Relaxed structures: Fm-3m Au(110) on Pm-3m RuAl(110)

1 cell of Au(110) on 1 of RuAl(110), with [1-10] along [001]; the film is strained by +2.5% and +2.5% in the plane and −2.7% along its normal. The learned potential PET-MAD placed the film on the substrate, for up to three pairs of terminations. DFT then relaxed up to 6 Å on each side of the interface, with the rest of the substrate held and the rest of the film rigid, and the same atoms of each slab alone.

The interface (Al6Au8Ru6), relaxed in r2SCAN+rVV10:
20
Lattice="2.9786 0 0 0 4.2124 0 0 0 35.84" pbc="T T F"
Ru 0.003 2.103 6.865
Al 1.492 4.21 6.899
Al 1.491 2.102 8.937
Ru 0.002 4.208 8.971
Ru 0.001 2.105 11.041
Al 1.491 4.211 11.056
Al 1.491 2.105 13.135
Ru 0.001 4.211 13.166
Ru 0.001 2.105 15.22
Al 1.49 4.211 15.293
Al 1.49 2.107 17.238
Ru 0.001 0.001 17.4
Au 0.001 2.104 19.353
Au 1.489 0.001 20.607
Au 2.974 2.124 22.13
Au 1.48 0.025 23.486
Au 2.962 2.135 24.941
Au 1.474 0.027 26.29
Au 2.962 2.13 27.888
Au 1.474 0.025 29.042

The strained slab of Fm-3m Au(110) alone (Au8), relaxed in r2SCAN+rVV10:
8
Lattice="2.9786 0 0 0 4.2124 0 0 0 23.04" pbc="T T F"
Au 2.962 2.139 6.713
Au 1.472 0.033 7.855
Au 2.96 2.139 9.445
Au 1.47 0.032 10.774
Au 2.959 2.139 12.249
Au 1.47 0.032 13.598
Au 2.959 2.135 15.196
Au 1.47 0.029 16.35
